Relaxed structures: Bi8Te3

Hydrostatic pressure was applied to Bi8Te3. The atoms and the lattice relaxed at each pressure.

Bi8Te3 (R-3m), relaxed in r2SCAN (VASP):
{"group": "R-3m", "cell": {"a": 4.5, "c": 68.07}, "sites": [["Bi", "6c", 0, 0, 0.0929], ["Bi", "6c", 0, 0, 0.1785], ["Bi", "6c", 0, 0, 0.3627], ["Bi", "6c", 0, 0, 0.4501], ["Te", "3a", 0, 0, 0], ["Te", "6c", 0, 0, 0.2793]]}

Bi8Te3 (R-3m), relaxed in PBEsol (VASP):
{"group": "R-3m", "cell": {"a": 4.478, "c": 64.647}, "sites": [["Bi", "6c", 0, 0, 0.0923], ["Bi", "6c", 0, 0, 0.1793], ["Bi", "6c", 0, 0, 0.3635], ["Bi", "6c", 0, 0, 0.451], ["Te", "3a", 0, 0, 0], ["Te", "6c", 0, 0, 0.2771]]}

Bi8Te3 (R-3m), relaxed in BEEF-vdW (VASP):
{"group": "R-3m", "cell": {"a": 4.578, "c": 68.933}, "sites": [["Bi", "6c", 0, 0, 0.0925], ["Bi", "6c", 0, 0, 0.1786], ["Bi", "6c", 0, 0, 0.3627], ["Bi", "6c", 0, 0, 0.4498], ["Te", "3a", 0, 0, 0], ["Te", "6c", 0, 0, 0.2795]]}

Bi8Te3 (R-3m), relaxed in TPSS (VASP):
{"group": "R-3m", "cell": {"a": 4.517, "c": 66.161}, "sites": [["Bi", "6c", 0, 0, 0.0928], ["Bi", "6c", 0, 0, 0.1791], ["Bi", "6c", 0, 0, 0.3634], ["Bi", "6c", 0, 0, 0.451], ["Te", "3a", 0, 0, 0], ["Te", "6c", 0, 0, 0.2777]]}

Bi8Te3 (R-3m), at 2 GPa, relaxed in r2SCAN (VASP):
{"group": "R-3m", "cell": {"a": 4.457, "c": 65.476}, "sites": [["Bi", "6c", 0, 0, 0.0927], ["Bi", "6c", 0, 0, 0.1791], ["Bi", "6c", 0, 0, 0.3634], ["Bi", "6c", 0, 0, 0.4509], ["Te", "3a", 0, 0, 0], ["Te", "6c", 0, 0, 0.2776]]}

Bi8Te3 (R-3m), at 2 GPa, relaxed in PBEsol (VASP):
{"group": "R-3m", "cell": {"a": 4.425, "c": 63.397}, "sites": [["Bi", "6c", 0, 0, 0.0922], ["Bi", "6c", 0, 0, 0.1796], ["Bi", "6c", 0, 0, 0.3637], ["Bi", "6c", 0, 0, 0.4515], ["Te", "3a", 0, 0, 0], ["Te", "6c", 0, 0, 0.2763]]}

Bi8Te3 (R-3m), at 2 GPa, relaxed in BEEF-vdW (VASP):
{"group": "R-3m", "cell": {"a": 4.522, "c": 66.265}, "sites": [["Bi", "6c", 0, 0, 0.0923], ["Bi", "6c", 0, 0, 0.1791], ["Bi", "6c", 0, 0, 0.3633], ["Bi", "6c", 0, 0, 0.4506], ["Te", "3a", 0, 0, 0], ["Te", "6c", 0, 0, 0.2778]]}

Bi8Te3 (R-3m), at 4 GPa, relaxed in r2SCAN (VASP):
{"group": "R-3m", "cell": {"a": 4.415, "c": 64.072}, "sites": [["Bi", "6c", 0, 0, 0.0925], ["Bi", "6c", 0, 0, 0.1794], ["Bi", "6c", 0, 0, 0.3637], ["Bi", "6c", 0, 0, 0.4513], ["Te", "3a", 0, 0, 0], ["Te", "6c", 0, 0, 0.2768]]}

Bi8Te3 (R-3m), at 4 GPa, relaxed in PBEsol (VASP):
{"group": "R-3m", "cell": {"a": 4.379, "c": 62.55}, "sites": [["Bi", "6c", 0, 0, 0.092], ["Bi", "6c", 0, 0, 0.1799], ["Bi", "6c", 0, 0, 0.3639], ["Bi", "6c", 0, 0, 0.4519], ["Te", "3a", 0, 0, 0], ["Te", "6c", 0, 0, 0.2758]]}

Bi8Te3 (R-3m), at 4 GPa, relaxed in BEEF-vdW (VASP):
{"group": "R-3m", "cell": {"a": 4.471, "c": 64.756}, "sites": [["Bi", "6c", 0, 0, 0.0921], ["Bi", "6c", 0, 0, 0.1795], ["Bi", "6c", 0, 0, 0.3636], ["Bi", "6c", 0, 0, 0.4511], ["Te", "3a", 0, 0, 0], ["Te", "6c", 0, 0, 0.2769]]}

Bi8Te3 (R-3m), at 6 GPa, relaxed in r2SCAN (VASP):
{"group": "R-3m", "cell": {"a": 4.377, "c": 63.041}, "sites": [["Bi", "6c", 0, 0, 0.0924], ["Bi", "6c", 0, 0, 0.1796], ["Bi", "6c", 0, 0, 0.3638], ["Bi", "6c", 0, 0, 0.4517], ["Te", "3a", 0, 0, 0], ["Te", "6c", 0, 0, 0.2762]]}

Bi8Te3 (R-3m), at 6 GPa, relaxed in PBEsol (VASP):
{"group": "R-3m", "cell": {"a": 4.34, "c": 61.823}, "sites": [["Bi", "6c", 0, 0, 0.0919], ["Bi", "6c", 0, 0, 0.1801], ["Bi", "6c", 0, 0, 0.3639], ["Bi", "6c", 0, 0, 0.4521], ["Te", "3a", 0, 0, 0], ["Te", "6c", 0, 0, 0.2754]]}

Bi8Te3 (R-3m), at 6 GPa, relaxed in BEEF-vdW (VASP):
{"group": "R-3m", "cell": {"a": 4.425, "c": 63.713}, "sites": [["Bi", "6c", 0, 0, 0.092], ["Bi", "6c", 0, 0, 0.1797], ["Bi", "6c", 0, 0, 0.3637], ["Bi", "6c", 0, 0, 0.4515], ["Te", "3a", 0, 0, 0], ["Te", "6c", 0, 0, 0.2763]]}

Bi8Te3 (R-3m), at 8 GPa, relaxed in r2SCAN (VASP):
{"group": "R-3m", "cell": {"a": 4.342, "c": 62.249}, "sites": [["Bi", "6c", 0, 0, 0.0923], ["Bi", "6c", 0, 0, 0.1798], ["Bi", "6c", 0, 0, 0.3638], ["Bi", "6c", 0, 0, 0.4519], ["Te", "3a", 0, 0, 0], ["Te", "6c", 0, 0, 0.2758]]}

Bi8Te3 (R-3m), at 8 GPa, relaxed in PBEsol (VASP):
{"group": "R-3m", "cell": {"a": 4.304, "c": 61.265}, "sites": [["Bi", "6c", 0, 0, 0.0918], ["Bi", "6c", 0, 0, 0.1802], ["Bi", "6c", 0, 0, 0.3639], ["Bi", "6c", 0, 0, 0.4523], ["Te", "3a", 0, 0, 0], ["Te", "6c", 0, 0, 0.2752]]}

Bi8Te3 (R-3m), at 8 GPa, relaxed in BEEF-vdW (VASP):
{"group": "R-3m", "cell": {"a": 4.383, "c": 62.924}, "sites": [["Bi", "6c", 0, 0, 0.0919], ["Bi", "6c", 0, 0, 0.1799], ["Bi", "6c", 0, 0, 0.3638], ["Bi", "6c", 0, 0, 0.4518], ["Te", "3a", 0, 0, 0], ["Te", "6c", 0, 0, 0.2759]]}

Bi8Te3 (R-3m), at 8 GPa, relaxed in TPSS (VASP):
{"group": "R-3m", "cell": {"a": 4.329, "c": 62.304}, "sites": [["Bi", "6c", 0, 0, 0.0921], ["Bi", "6c", 0, 0, 0.1801], ["Bi", "6c", 0, 0, 0.364], ["Bi", "6c", 0, 0, 0.4523], ["Te", "3a", 0, 0, 0], ["Te", "6c", 0, 0, 0.2753]]}
